Relaxed crystal structures

AgNb3O8 (C2/c), relaxed in r2SCAN:
{"group": "C2/c", "cell": {"a": 9.725, "b": 11.965, "c": 5.178, "beta": 90.92}, "sites": [["Ag", "4e", 0.5, 0.3501, 0.25], ["Nb", "4e", 0, 0.3356, 0.25], ["Nb", "8f", 0.2483, 0.0901, 0.2436], ["O", "8f", 0.3735, 0.0692, 0.918], ["O", "8f", 0.3877, 0.1707, 0.4267], ["O", "8f", 0.3397, 0.5389, 0.9566], ["O", "8f", 0.3731, 0.6999, 0.3581]]}

CaAg3Nb11O30 (R3), relaxed in r2SCAN:
{"group": "R3", "cell": {"a": 6.265, "c": 49.219}, "sites": [["Ca", "3a", 0, 0, 0.2716], ["Ag", "9b", 0.3338, 0.1639, 0.0653], ["Nb", "3a", 0, 0, 0.4001], ["Nb", "3a", 0, 0, 0.6037], ["Nb", "9b", 0.3601, 0.0018, 0], ["Nb", "9b", 0.3034, 0.3314, 0.1325], ["Nb", "9b", 0.3097, 0.3342, 0.2088], ["O", "9b", 0.7561, -0.0005, 0.0007], ["O", "9b", 0.9124, 0.3336, 0.1304], ["O", "9b", 0.9092, 0.333, 0.2094], ["O", "9b", 0.3757, 0.9278, 0.0393], ["O", "9b", 0.2952, 0.403, 0.091], ["O", "9b", 0.2499, 0.2935, 0.17], ["O", "9b", 0.2859, 0.3863, 0.2483], ["O", "9b", 0.4353, 0.0557, 0.9618], ["O", "3a", 0, 0, 0.3251], ["O", "3a", 0, 0, 0.675], ["O", "3a", 0, 0, 0.4694], ["O", "3a", 0, 0, 0.1232], ["O", "3a", 0, 0, 0.5367], ["O", "3a", 0, 0, 0.217]]}

CaAg3Ta11O30 (R3), relaxed in r2SCAN:
{"group": "R3", "cell": {"a": 6.256, "c": 49.217}, "sites": [["Ca", "3a", 0, 0, 0.2712], ["Ag", "9b", 0.334, 0.1638, 0.0655], ["Ta", "3a", 0, 0, 0.3997], ["Ta", "3a", 0, 0, 0.6035], ["Ta", "9b", 0.3611, 0.002, -0.0001], ["Ta", "9b", 0.3033, 0.3321, 0.1322], ["Ta", "9b", 0.3088, 0.3343, 0.2087], ["O", "9b", 0.7544, -0.0006, 0.0007], ["O", "9b", 0.9138, 0.3335, 0.1303], ["O", "9b", 0.9113, 0.333, 0.2094], ["O", "9b", 0.3753, 0.9278, 0.0394], ["O", "9b", 0.2943, 0.403, 0.091], ["O", "9b", 0.254, 0.295, 0.17], ["O", "9b", 0.2876, 0.3859, 0.2484], ["O", "9b", 0.4333, 0.0559, 0.9618], ["O", "3a", 0, 0, 0.3253], ["O", "3a", 0, 0, 0.675], ["O", "3a", 0, 0, 0.4694], ["O", "3a", 0, 0, 0.1235], ["O", "3a", 0, 0, 0.537], ["O", "3a", 0, 0, 0.2168]]}

CaAg3Nb11O30 (R3), relaxed in r2SCAN:
{"group": "R3", "cell": {"a": 6.212, "c": 48.675}, "sites": [["Ca", "3a", 0, 0, 0.2715], ["Ag", "3a", 0, 0, 0.739], ["Ag", "3a", 0, 0, 0.0652], ["Ag", "3a", 0, 0, 0.9459], ["Nb", "3a", 0, 0, 0.4035], ["Nb", "3a", 0, 0, 0.6075], ["Nb", "9b", 0.3629, -0.0036, 0.004], ["Nb", "9b", 0.3002, 0.3287, 0.1318], ["Nb", "9b", 0.3068, 0.3346, 0.2095], ["O", "9b", 0.751, 0.0009, 0.0022], ["O", "9b", 0.9151, 0.3335, 0.1295], ["O", "9b", 0.912, 0.3312, 0.209], ["O", "9b", 0.3695, 0.9426, 0.0413], ["O", "9b", 0.3071, 0.386, 0.0883], ["O", "9b", 0.2494, 0.2945, 0.1693], ["O", "9b", 0.3052, 0.3884, 0.2489], ["O", "9b", 0.4065, 0.0531, 0.9608], ["O", "3a", 0, 0, 0.3252], ["O", "3a", 0, 0, 0.674], ["O", "3a", 0, 0, 0.4665], ["O", "3a", 0, 0, 0.1213], ["O", "3a", 0, 0, 0.5366], ["O", "3a", 0, 0, 0.2183]]}

CuNb3O8 (Cmcm), relaxed in r2SCAN:
{"group": "Cmcm", "cell": {"a": 3.775, "b": 22.784, "c": 9.246}, "sites": [["Cu", "4a", 0, 0, 0], ["Nb", "4c", 0, 0.2535, 0.25], ["Nb", "8f", 0, 0.1417, 0.5646], ["O", "4c", 0, 0.7795, 0.25], ["O", "4c", 0, 0.8962, 0.25], ["O", "8f", 0, 0.0768, 0.0419], ["O", "8f", 0, 0.2036, 0.0972], ["O", "8f", 0, 0.3324, 0.0953]]}

AgTh2Nb3O12 (C2/c), relaxed in r2SCAN:
{"group": "C2/c", "cell": {"a": 7.32, "b": 11.347, "c": 15.495, "beta": 131.3}, "sites": [["Ag", "4e", 0, 0.8657, 0.25], ["Th", "8f", 0.011, 0.1284, 0.0909], ["Nb", "4e", 0, 0.3958, 0.25], ["Nb", "8f", -0.0124, 0.6073, 0.0741], ["O", "8f", 0.1389, 0.2915, 0.2173], ["O", "8f", 0.1519, 0.291, 0.5489], ["O", "8f", 0.1834, 0.2993, 0.903], ["O", "8f", 0.2967, 0.0413, 0.2759], ["O", "8f", 0.2348, 0.0394, 0.5976], ["O", "8f", 0.2627, 0.0216, 0.9358]]}

CuTh2Nb3O12 (C2/c), relaxed in r2SCAN:
{"group": "C2/c", "cell": {"a": 7.148, "b": 11.242, "c": 15.291, "beta": 129.9}, "sites": [["Cu", "4e", 0, 0.8054, 0.25], ["Th", "8f", 0.0091, 0.129, 0.092], ["Nb", "4e", 0, 0.4016, 0.25], ["Nb", "8f", -0.0137, 0.6021, 0.0744], ["O", "8f", 0.1516, 0.2973, 0.219], ["O", "8f", 0.1531, 0.2891, 0.5513], ["O", "8f", 0.1752, 0.2935, 0.8986], ["O", "8f", 0.2997, 0.0444, 0.2723], ["O", "8f", 0.2433, 0.0348, 0.5945], ["O", "8f", 0.2649, 0.0225, 0.9316]]}

AuTh2Nb3O12 (C2/c), relaxed in r2SCAN:
{"group": "C2/c", "cell": {"a": 7.322, "b": 11.373, "c": 15.445, "beta": 130.93}, "sites": [["Au", "4e", 0, 0.8641, 0.25], ["Th", "8f", 0.0101, 0.1284, 0.0909], ["Nb", "4e", 0, 0.3992, 0.25], ["Nb", "8f", -0.0146, 0.6074, 0.0727], ["O", "8f", 0.1355, 0.2943, 0.2153], ["O", "8f", 0.1523, 0.2908, 0.5493], ["O", "8f", 0.1908, 0.3003, 0.9069], ["O", "8f", 0.3043, 0.045, 0.2762], ["O", "8f", 0.2331, 0.0391, 0.5965], ["O", "8f", 0.2647, 0.0207, 0.9344]]}

AuTh2Nb3O12 (C2/c), relaxed in r2SCAN:
{"group": "C2/c", "cell": {"a": 7.852, "b": 11.361, "c": 11.525, "beta": 104.36}, "sites": [["Au", "4e", 0, 0.1927, 0.25], ["Th", "8f", 0.167, 0.3799, 0.0933], ["Nb", "4e", 0, 0.6519, 0.25], ["Nb", "8f", 0.142, 0.1071, 0.5541], ["O", "8f", 0.0637, 0.2175, 0.4315], ["O", "8f", 0.071, 0.0333, 0.9235], ["O", "8f", 0.1365, 0.455, 0.4503], ["O", "8f", 0.1381, 0.2897, 0.9027], ["O", "8f", 0.1583, 0.4488, 0.7103], ["O", "8f", 0.1804, 0.1787, 0.7038]]}

Pb4ScNb3O13 (R3m), relaxed in r2SCAN:
{"group": "R3m", "cell": {"a": 7.517, "c": 18.506}, "sites": [["Pb", "3a", 0, 0, 0.872], ["Pb", "9b", 0.4968, 0.5032, 0.3668], ["Sc", "3a", 0, 0, 0.3765], ["Nb", "9b", 0.8336, 0.1664, 0.543], ["O", "3a", 0, 0, 0.7502], ["O", "9b", 0.2041, 0.7959, 0.1126], ["O", "9b", 0.7959, 0.2041, 0.901], ["O", "9b", 0.1429, 0.8571, 0.3214], ["O", "9b", 0.8725, 0.1275, 0.1972]]}

Pb4LuNb3O13 (P1), relaxed in r2SCAN:
{"group": "P1", "cell": {"a": 7.593, "b": 7.599, "c": 7.601, "alpha": 60.13, "beta": 60.42, "gamma": 60.55}, "sites": [["Pb", "1a", 0, 0, 0], ["Pb", "1a", 0.0029, 0.9878, 0.5072], ["Pb", "1a", 0.0747, 0.4646, 0.468], ["Pb", "1a", 0.5225, 0.9324, 0.539], ["Lu", "1a", 0.5354, 0.4601, 1.001], ["Nb", "1a", 0.0387, 0.4786, 0.9797], ["Nb", "1a", 0.5159, 0.9623, 0.0154], ["Nb", "1a", 0.5522, 0.446, 0.4989], ["O", "1a", 0.1464, 0.0909, 0.6253], ["O", "1a", 0.1951, 0.5085, 0.0957], ["O", "1a", 0.2279, 0.518, 0.6943], ["O", "1a", 0.2297, 0.1424, 0.0715], ["O", "1a", 0.4395, 0.3917, 0.3486], ["O", "1a", 0.4783, 0.7626, 0.2993], ["O", "1a", 0.4703, 0.8075, 0.9014], ["O", "1a", 0.5841, 0.5533, 0.6603], ["O", "1a", 0.6157, 0.1466, 0.6816], ["O", "1a", 0.63, 0.1202, 0.0471], ["O", "1a", 0.8475, 0.3779, 0.318], ["O", "1a", 0.8552, 0.7674, 0.9204], ["O", "1a", 0.8799, 0.3635, 0.941]]}

TlPb3HfNb3O13 (R3), relaxed in r2SCAN:
{"group": "R3", "cell": {"a": 7.634, "c": 18.327}, "sites": [["Tl", "3a", 0, 0, 0], ["Pb", "9b", 0.0076, 0.4759, 0.4904], ["Hf", "3a", 0, 0, 0.4952], ["Nb", "9b", 0, 0.5194, 0.9944], ["O", "3a", 0, 0, 0.8603], ["O", "9b", 0.068, 0.521, 0.1011], ["O", "9b", 0.0874, 0.5477, 0.3513], ["O", "9b", 0.189, 0.4092, 0.2266], ["O", "9b", 0.206, 0.7873, 0.9761]]}
